Relaxed structures from a DFT study of As on N's site at the threading edge (a-type) dislocation in GaN (P63mc)

They can include metastable forms and reference structures, such as a clean host or a free molecule. Learned potentials proposed many of the starting structures, and made any amorphous part.

The defect in the dipole's cell (AsGa340N339, charge +2), relaxed in r2SCAN:
680
Lattice="27.1054 0 -0.0001 1.511 27.6512 -0.0001 0 0 10.3674" pbc="T T T"
Ga 17.973 9.802 0.002
Ga 21.074 9.764 0.002
Ga 24.168 9.838 0
Ga 19.52 12.534 0.01
Ga 22.585 12.549 0.006
Ga 16.493 12.686 0.004
Ga 25.605 12.736 0
Ga 13.498 12.893 -0.001
Ga 21.047 15.245 0.006
Ga 18.047 15.411 0.011
Ga 24.065 15.412 0.007
Ga 15.07 15.658 0.008
Ga 12.074 15.86 0
Ga 22.536 17.989 0.022
Ga 16.713 18.413 0.017
Ga 25.399 18.467 0.002
Ga 13.681 18.604 0.004
Ga 1.313 18.682 0.001
Ga 10.615 18.748 -0.001
Ga 23.551 21.185 0.013
Ga 18.49 21.32 0.029
Ga 26.636 21.357 0
Ga 21.037 23.672 0.022
Ga 24.59 23.946 0.007
Ga 27.98 24.124 0.001
Ga 22.721 26.491 0
Ga 15.907 26.702 -0.001
Ga 26.153 26.679 0.001
Ga 19.652 18.059 0.085
As 20.743 20.339 0.191
N 25.953 7.138 1.95
N 2.092 7.357 1.946
N 9.891 7.417 1.947
N 5.211 7.797 1.944
N 6.779 7.809 1.945
N 17.976 9.81 1.946
N 21.077 9.772 1.946
N 24.171 9.85 1.943
N 14.905 9.952 1.945
N 27.211 10.047 1.939
N 11.878 10.147 1.941
N 3.034 10.374 1.917
N 8.943 10.421 1.918
N 5.987 10.651 1.893
N 19.525 12.548 1.944
N 22.576 12.567 1.939
N 16.5 12.695 1.945
N 25.584 12.766 1.939
N 13.51 12.917 1.944
N 1.436 13.065 1.932
N 10.534 13.138 1.934
N 4.438 13.293 1.923
N 7.527 13.316 1.923
N 21.039 15.258 1.928
N 18.037 15.401 1.942
N 24.025 15.458 1.94
N 26.974 15.779 1.939
N 12.087 15.882 1.941
N 2.888 15.99 1.935
N 9.059 16.034 1.935
N 5.971 16.07 1.934
N 22.468 18.063 1.934
N 25.359 18.493 1.944
N 13.677 18.626 1.945
N 1.291 18.697 1.942
N 4.388 18.804 1.941
N 7.511 18.825 1.941
N 10.619 18.762 1.942
N 15.457 21.312 1.947
N 9.108 21.545 1.949
N 12.297 21.458 1.949
N 5.904 21.558 1.949
N 19.518 1.525 1.962
N 16.189 1.586 1.961
N 22.853 1.567 1.962
N 26.248 1.724 1.961
N 12.81 1.753 1.96
N 2.558 1.913 1.962
N 9.416 1.933 1.962
N 5.991 2.094 1.969
N 17.88 4.275 1.956
N 21.162 4.259 1.956
N 24.469 4.329 1.956
N 14.584 4.372 1.956
N 0.728 4.492 1.958
N 11.238 4.54 1.959
N 4.166 4.708 1.966
N 7.814 4.731 1.967
N 19.523 7.005 1.951
N 22.732 7.025 1.951
N 16.322 7.072 1.951
N 13.119 7.213 1.951
N 15.083 15.684 1.951
N 19.556 18.001 2.008
N 16.691 18.433 1.954
N 18.551 21.147 1.966
N 23.474 21.163 1.962
N 26.605 21.349 1.956
N 2.695 21.491 1.951
N 21.021 23.619 1.993
N 17.49 23.892 1.965
N 24.565 23.893 1.972
N 14.117 24.075 1.958
N 27.967 24.088 1.961
N 4.204 24.231 1.957
N 10.797 24.222 1.956
N 7.505 24.277 1.956
N 22.711 26.449 1.971
N 19.344 26.453 1.969
N 15.926 26.646 1.962
N 26.141 26.633 1.965
N 2.445 26.819 1.961
N 12.543 26.826 1.959
N 5.83 26.975 1.962
N 9.174 26.977 1.961
Ga 22.279 19.842 2.503
Ga 17.845 0.679 2.588
Ga 21.191 0.673 2.589
Ga 14.461 0.842 2.589
Ga 24.586 0.827 2.59
Ga 0.891 1.007 2.59
Ga 11.074 1.018 2.589
Ga 4.307 1.179 2.587
Ga 7.674 1.183 2.586
Ga 16.213 3.441 2.587
Ga 19.518 3.379 2.589
Ga 22.829 3.42 2.588
Ga 12.874 3.597 2.587
Ga 26.185 3.565 2.588
Ga 2.483 3.755 2.592
Ga 9.493 3.778 2.591
Ga 5.992 3.974 2.592
Ga 17.906 6.119 2.589
Ga 21.134 6.102 2.589
Ga 14.682 6.217 2.588
Ga 24.373 6.171 2.588
Ga 0.53 6.329 2.586
Ga 11.445 6.382 2.586
Ga 3.82 6.532 2.586
Ga 8.172 6.557 2.588
Ga 19.518 8.839 2.594
Ga 16.398 8.91 2.594
Ga 22.651 8.858 2.593
Ga 25.761 8.97 2.593
Ga 13.319 9.054 2.592
Ga 1.704 9.18 2.591
Ga 10.289 9.248 2.591
Ga 4.612 9.552 2.582
Ga 7.377 9.571 2.582
Ga 17.974 11.633 2.598
Ga 21.059 11.591 2.598
Ga 24.139 11.672 2.595
Ga 14.937 11.788 2.595
Ga 27.16 11.884 2.59
Ga 11.942 11.995 2.589
Ga 3.012 12.192 2.586
Ga 8.972 12.239 2.586
Ga 5.989 12.405 2.584
Ga 19.504 14.347 2.604
Ga 22.586 14.365 2.599
Ga 16.479 14.512 2.6
Ga 25.6 14.587 2.594
Ga 13.513 14.759 2.593
Ga 1.448 14.891 2.588
Ga 10.524 14.966 2.588
Ga 4.452 15.094 2.588
Ga 7.507 15.117 2.588
Ga 21.043 17.004 2.632
Ga 17.992 17.181 2.629
Ga 24.049 17.255 2.608
Ga 15.101 17.523 2.597
Ga 26.957 17.61 2.591
Ga 12.099 17.715 2.59
Ga 2.874 17.809 2.59
Ga 5.957 17.888 2.588
Ga 9.047 17.854 2.588
Ga 19.719 19.791 2.552
Ga 16.892 20.253 2.61
Ga 25.142 20.31 2.613
Ga 1.151 20.519 2.592
Ga 13.816 20.456 2.59
Ga 4.322 20.63 2.588
Ga 10.673 20.591 2.587
Ga 7.503 20.652 2.586
Ga 22.922 22.949 2.606
Ga 19.141 22.96 2.6
Ga 15.727 23.14 2.586
Ga 26.342 23.169 2.59
Ga 2.578 23.32 2.587
Ga 12.41 23.291 2.586
Ga 5.868 23.391 2.586
Ga 9.135 23.38 2.586
Ga 21.027 25.554 2.591
Ga 17.581 25.742 2.591
Ga 24.478 25.737 2.594
Ga 14.186 25.915 2.588
Ga 27.895 25.922 2.591
Ga 4.172 26.072 2.588
Ga 7.502 26.121 2.586
Ga 10.824 26.065 2.586
N 21.805 19.881 4.428
N 19.517 3.392 4.549
N 22.825 3.437 4.549
N 16.215 3.454 4.548
N 12.885 3.61 4.548
N 26.175 3.584 4.549
N 17.911 6.125 4.542
N 21.126 6.11 4.542
N 14.709 6.218 4.54
N 24.347 6.178 4.54
N 0.447 6.322 4.536
N 11.532 6.369 4.536
N 3.561 6.491 4.515
N 8.437 6.514 4.516
N 19.515 8.84 4.538
N 16.403 8.905 4.537
N 22.643 8.859 4.537
N 13.34 9.042 4.534
N 25.742 8.964 4.532
N 1.663 9.164 4.526
N 10.333 9.225 4.527
N 4.54 9.538 4.494
N 7.454 9.556 4.495
N 17.968 11.63 4.537
N 21.056 11.592 4.537
N 24.141 11.669 4.533
N 14.936 11.78 4.536
N 27.161 11.876 4.529
N 11.942 11.978 4.532
N 3.006 12.19 4.516
N 8.979 12.235 4.517
N 5.99 12.371 4.504
N 19.499 14.35 4.537
N 22.587 14.367 4.531
N 16.488 14.522 4.54
N 25.594 14.593 4.531
N 13.514 14.746 4.537
N 1.448 14.886 4.527
N 10.521 14.958 4.529
N 4.456 15.08 4.521
N 7.501 15.102 4.522
N 21.046 17.008 4.539
N 18.054 17.231 4.549
N 23.993 17.29 4.532
N 15.136 17.518 4.542
N 26.927 17.608 4.533
N 12.113 17.708 4.536
N 2.862 17.803 4.532
N 9.047 17.847 4.532
N 5.951 17.884 4.531
N 20.216 19.868 4.461
N 13.887 20.452 4.547
N 28.19 20.518 4.546
N 4.3 20.633 4.541
N 10.694 20.59 4.542
N 7.502 20.655 4.54
N 2.561 23.333 4.55
N 12.426 23.298 4.549
N 5.863 23.404 4.547
N 9.139 23.39 4.546
N 17.842 0.694 4.556
N 21.192 0.691 4.557
N 14.464 0.86 4.551
N 24.583 0.851 4.553
N 0.886 1.033 4.554
N 11.078 1.037 4.552
N 4.311 1.21 4.557
N 7.671 1.212 4.557
N 2.468 3.769 4.555
N 9.509 3.787 4.555
N 5.993 4.032 4.568
N 17.103 20.246 4.553
N 24.944 20.301 4.56
N 19.185 22.952 4.564
N 22.861 22.951 4.575
N 15.762 23.134 4.552
N 26.305 23.173 4.556
N 21.026 25.57 4.568
N 17.59 25.752 4.555
N 24.467 25.753 4.56
N 14.195 25.928 4.552
N 27.885 25.943 4.554
N 4.171 26.096 4.553
N 7.502 26.139 4.551
N 10.825 26.084 4.552
Ga 4.885 7.714 5.079
Ga 7.11 7.732 5.08
Ga 18.768 21.157 5.145
Ga 16.183 1.618 5.18
Ga 19.518 1.554 5.18
Ga 22.859 1.602 5.181
Ga 12.809 1.781 5.179
Ga 26.249 1.757 5.18
Ga 2.556 1.941 5.179
Ga 9.418 1.957 5.178
Ga 5.992 2.13 5.176
Ga 17.88 4.292 5.178
Ga 21.161 4.277 5.178
Ga 14.588 4.388 5.176
Ga 24.464 4.35 5.176
Ga 0.71 4.509 5.173
Ga 11.257 4.552 5.172
Ga 4.121 4.738 5.179
Ga 7.862 4.759 5.179
Ga 19.521 7.008 5.18
Ga 22.719 7.029 5.179
Ga 16.332 7.073 5.178
Ga 25.911 7.14 5.176
Ga 13.164 7.21 5.175
Ga 1.946 7.348 5.174
Ga 10.04 7.404 5.174
Ga 17.972 9.799 5.186
Ga 21.074 9.763 5.186
Ga 24.168 9.84 5.185
Ga 14.907 9.939 5.183
Ga 27.198 10.036 5.18
Ga 11.893 10.13 5.18
Ga 3.014 10.371 5.173
Ga 8.967 10.416 5.173
Ga 5.99 10.573 5.16
Ga 19.518 12.53 5.193
Ga 22.584 12.55 5.191
Ga 16.49 12.681 5.19
Ga 25.595 12.752 5.183
Ga 13.496 12.892 5.183
Ga 1.45 13.05 5.179
Ga 10.524 13.122 5.179
Ga 4.455 13.262 5.176
Ga 7.514 13.285 5.176
Ga 21.041 15.23 5.213
Ga 18.041 15.396 5.21
Ga 24.027 15.448 5.19
Ga 15.068 15.657 5.19
Ga 26.991 15.759 5.184
Ga 12.073 15.861 5.184
Ga 2.903 15.969 5.181
Ga 9.044 16.014 5.181
Ga 5.971 16.054 5.179
Ga 19.625 18.059 5.165
Ga 22.427 18.11 5.194
Ga 16.702 18.407 5.21
Ga 25.349 18.47 5.198
Ga 13.681 18.606 5.189
Ga 1.285 18.681 5.186
Ga 10.614 18.749 5.183
Ga 4.385 18.796 5.182
Ga 7.506 18.817 5.181
Ga 23.243 21.147 5.194
Ga 15.529 21.306 5.185
Ga 26.532 21.346 5.182
Ga 2.672 21.495 5.181
Ga 9.109 21.548 5.18
Ga 12.315 21.458 5.181
Ga 5.896 21.563 5.18
Ga 21.034 23.709 5.203
Ga 17.485 23.926 5.184
Ga 24.566 23.925 5.194
Ga 14.115 24.095 5.18
Ga 27.965 24.112 5.184
Ga 10.793 24.24 5.179
Ga 4.204 24.252 5.181
Ga 7.503 24.294 5.179
Ga 19.338 26.5 5.184
Ga 22.72 26.497 5.185
Ga 15.92 26.681 5.181
Ga 26.147 26.672 5.185
Ga 2.449 26.851 5.182
Ga 12.537 26.854 5.18
Ga 5.834 27.003 5.179
Ga 9.167 27.004 5.178
N 19.519 1.525 7.145
N 16.189 1.587 7.146
N 22.853 1.567 7.146
N 26.248 1.724 7.144
N 12.81 1.754 7.143
N 2.558 1.913 7.146
N 9.415 1.934 7.145
N 17.88 4.276 7.14
N 21.162 4.26 7.14
N 24.469 4.33 7.14
N 14.585 4.373 7.14
N 0.727 4.493 7.142
N 11.238 4.541 7.142
N 4.166 4.709 7.15
N 19.523 7.007 7.135
N 22.731 7.027 7.135
N 16.323 7.075 7.135
N 25.953 7.14 7.134
N 13.12 7.215 7.135
N 2.091 7.358 7.13
N 9.891 7.418 7.131
N 5.211 7.797 7.127
N 6.779 7.809 7.128
N 17.978 9.817 7.131
N 21.077 9.778 7.13
N 24.169 9.854 7.127
N 14.908 9.958 7.13
N 27.21 10.049 7.122
N 11.879 10.148 7.125
N 3.034 10.374 7.101
N 8.943 10.421 7.101
N 5.987 10.651 7.076
N 19.527 12.562 7.128
N 22.573 12.58 7.125
N 16.506 12.711 7.131
N 25.582 12.77 7.121
N 13.512 12.919 7.128
N 1.436 13.065 7.116
N 10.535 13.138 7.117
N 4.438 13.293 7.106
N 7.528 13.316 7.107
N 21.037 15.294 7.13
N 18.053 15.442 7.141
N 24.022 15.468 7.118
N 15.086 15.689 7.133
N 26.976 15.78 7.124
N 12.089 15.883 7.125
N 2.888 15.99 7.118
N 9.06 16.034 7.119
N 5.972 16.07 7.117
N 19.577 18.129 7.086
N 22.479 18.143 7.111
N 16.691 18.443 7.144
N 25.37 18.492 7.13
N 13.682 18.624 7.13
N 1.293 18.696 7.125
N 4.389 18.804 7.124
N 7.512 18.824 7.124
N 10.622 18.761 7.126
N 23.423 21.143 7.13
N 18.589 21.156 7.096
N 15.475 21.312 7.132
N 26.598 21.35 7.124
N 2.693 21.491 7.13
N 9.11 21.545 7.131
N 12.303 21.457 7.131
N 5.904 21.558 7.131
N 17.483 23.898 7.143
N 14.117 24.075 7.14
N 27.967 24.087 7.143
N 4.204 24.231 7.14
N 10.798 24.221 7.139
N 7.505 24.277 7.139
N 15.924 26.648 7.143
N 26.141 26.633 7.148
N 2.445 26.819 7.144
N 12.543 26.826 7.142
N 5.83 26.975 7.145
N 9.174 26.977 7.145
N 5.991 2.094 7.152
N 7.814 4.731 7.151
N 21.018 23.621 7.181
N 24.565 23.889 7.156
N 22.71 26.448 7.156
N 19.345 26.454 7.155
Ga 19.925 19.949 7.529
Ga 17.846 0.679 7.773
Ga 21.19 0.672 7.774
Ga 14.459 0.844 7.771
Ga 24.586 0.827 7.773
Ga 0.89 1.008 7.774
Ga 11.074 1.018 7.772
Ga 4.307 1.18 7.77
Ga 7.674 1.183 7.77
Ga 16.214 3.442 7.771
Ga 19.518 3.38 7.772
Ga 22.829 3.42 7.772
Ga 12.874 3.598 7.771
Ga 26.185 3.565 7.772
Ga 2.483 3.755 7.775
Ga 9.493 3.778 7.775
Ga 5.992 3.974 7.775
Ga 17.906 6.121 7.773
Ga 21.134 6.103 7.773
Ga 14.683 6.218 7.772
Ga 24.373 6.172 7.772
Ga 0.529 6.329 7.77
Ga 11.445 6.383 7.769
Ga 3.819 6.532 7.769
Ga 8.172 6.558 7.771
Ga 19.518 8.843 7.778
Ga 16.4 8.913 7.778
Ga 22.65 8.861 7.777
Ga 25.759 8.973 7.776
Ga 13.322 9.057 7.776
Ga 1.703 9.181 7.774
Ga 10.29 9.248 7.775
Ga 4.612 9.552 7.766
Ga 7.378 9.571 7.766
Ga 17.977 11.642 7.782
Ga 21.058 11.598 7.781
Ga 24.137 11.679 7.777
Ga 14.942 11.796 7.778
Ga 27.159 11.886 7.772
Ga 11.944 11.996 7.773
Ga 3.012 12.192 7.769
Ga 8.972 12.24 7.769
Ga 5.99 12.405 7.768
Ga 19.509 14.364 7.791
Ga 22.584 14.384 7.784
Ga 16.492 14.535 7.783
Ga 25.596 14.593 7.773
Ga 13.518 14.761 7.775
Ga 1.449 14.89 7.772
Ga 10.526 14.966 7.771
Ga 4.453 15.094 7.771
Ga 7.508 15.117 7.771
Ga 21.036 17.08 7.767
Ga 18.051 17.253 7.786
Ga 24.036 17.273 7.767
Ga 15.112 17.527 7.783
Ga 26.961 17.61 7.778
Ga 12.103 17.716 7.773
Ga 2.876 17.809 7.773
Ga 5.958 17.888 7.771
Ga 9.049 17.854 7.771
Ga 22.196 19.902 7.841
Ga 16.945 20.267 7.755
Ga 25.127 20.313 7.761
Ga 1.148 20.52 7.766
Ga 13.829 20.457 7.765
Ga 4.322 20.63 7.768
Ga 10.677 20.591 7.768
Ga 7.504 20.652 7.768
Ga 22.926 22.937 7.79
Ga 19.121 22.96 7.767
Ga 15.727 23.142 7.765
Ga 26.344 23.167 7.774
Ga 2.578 23.319 7.77
Ga 12.411 23.291 7.767
Ga 5.868 23.391 7.769
Ga 9.135 23.38 7.769
Ga 21.027 25.548 7.779
Ga 17.577 25.746 7.766
Ga 24.478 25.735 7.774
Ga 14.186 25.916 7.769
Ga 27.895 25.922 7.773
Ga 4.172 26.072 7.771
Ga 7.502 26.121 7.77
Ga 10.824 26.065 7.769
N 17.846 0.694 9.74
N 21.191 0.687 9.741
N 14.458 0.875 9.734
N 24.585 0.856 9.736
N 0.888 1.037 9.737
N 11.076 1.042 9.736
N 4.312 1.212 9.741
N 7.67 1.213 9.74
N 19.517 3.392 9.733
N 22.825 3.437 9.733
N 16.216 3.455 9.732
N 12.883 3.615 9.731
N 26.175 3.586 9.732
N 2.469 3.77 9.739
N 9.508 3.789 9.739
N 17.911 6.126 9.726
N 21.126 6.11 9.726
N 14.71 6.219 9.724
N 24.346 6.177 9.724
N 0.447 6.321 9.719
N 11.532 6.371 9.719
N 3.562 6.49 9.698
N 8.438 6.514 9.699
N 19.516 8.841 9.722
N 16.404 8.907 9.72
N 22.642 8.859 9.72
N 13.342 9.043 9.717
N 25.742 8.963 9.715
N 1.666 9.16 9.709
N 10.334 9.226 9.711
N 4.542 9.537 9.677
N 7.454 9.556 9.678
N 17.97 11.634 9.72
N 21.057 11.594 9.72
N 24.143 11.667 9.715
N 14.939 11.784 9.719
N 27.169 11.866 9.712
N 11.944 11.979 9.716
N 3.01 12.187 9.7
N 8.981 12.234 9.701
N 5.993 12.369 9.688
N 19.504 14.357 9.721
N 22.597 14.37 9.715
N 16.493 14.532 9.721
N 25.622 14.566 9.71
N 13.517 14.747 9.72
N 1.462 14.879 9.71
N 10.523 14.957 9.712
N 4.463 15.078 9.705
N 7.504 15.101 9.705
N 21.056 17.046 9.694
N 24.085 17.228 9.697
N 18.1 17.268 9.723
N 15.145 17.52 9.729
N 26.97 17.597 9.719
N 12.115 17.706 9.72
N 2.882 17.799 9.714
N 9.05 17.846 9.715
N 5.96 17.881 9.714
N 17.028 20.271 9.721
N 25.146 20.308 9.718
N 1.153 20.519 9.723
N 13.856 20.45 9.724
N 4.323 20.633 9.723
N 10.687 20.589 9.724
N 7.506 20.654 9.722
N 19.085 23.022 9.732
N 15.738 23.148 9.738
N 26.333 23.182 9.743
N 2.573 23.338 9.734
N 12.418 23.301 9.732
N 5.867 23.406 9.73
N 9.138 23.391 9.73
N 17.572 25.795 9.733
N 24.476 25.765 9.741
N 14.189 25.937 9.735
N 27.891 25.952 9.737
N 4.174 26.1 9.736
N 7.503 26.141 9.734
N 10.823 26.087 9.735
N 5.993 4.033 9.751
N 22.351 19.809 9.791
N 22.923 22.938 9.76
N 21.029 25.546 9.756
Ga 4.886 7.713 10.262
Ga 7.111 7.732 10.264
Ga 5.991 10.573 10.344
Ga 16.183 1.619 10.362
Ga 19.519 1.554 10.364
Ga 22.859 1.601 10.364
Ga 12.805 1.789 10.363
Ga 26.25 1.76 10.364
Ga 2.557 1.943 10.363
Ga 9.417 1.96 10.362
Ga 5.992 2.131 10.36
Ga 17.88 4.293 10.362
Ga 21.161 4.278 10.362
Ga 14.588 4.389 10.359
Ga 24.464 4.35 10.36
Ga 0.711 4.509 10.357
Ga 11.255 4.555 10.356
Ga 4.122 4.738 10.363
Ga 7.862 4.76 10.363
Ga 19.521 7.009 10.364
Ga 22.719 7.029 10.362
Ga 16.333 7.074 10.362
Ga 25.911 7.138 10.359
Ga 13.165 7.211 10.358
Ga 1.948 7.347 10.358
Ga 10.04 7.405 10.358
Ga 14.909 9.941 10.366
Ga 27.201 10.03 10.364
Ga 11.894 10.13 10.364
Ga 3.016 10.369 10.356
Ga 8.968 10.416 10.357
Ga 1.454 13.046 10.361
Ga 10.525 13.122 10.363
Ga 4.457 13.261 10.359
Ga 7.516 13.284 10.36
Ga 27.006 15.751 10.365
Ga 2.911 15.967 10.364
Ga 9.046 16.013 10.364
Ga 5.976 16.053 10.362
Ga 4.397 18.796 10.365
Ga 7.511 18.817 10.364
Ga 15.464 21.318 10.363
Ga 2.708 21.5 10.365
Ga 9.108 21.549 10.364
Ga 12.298 21.46 10.364
Ga 5.908 21.565 10.364
Ga 17.441 23.991 10.365
Ga 14.099 24.107 10.365
Ga 10.789 24.243 10.363
Ga 4.211 24.257 10.364
Ga 7.504 24.296 10.363
Ga 19.339 26.498 10.365
Ga 2.452 26.856 10.366
Ga 12.533 26.859 10.364
Ga 5.836 27.006 10.363
Ga 9.167 27.006 10.362
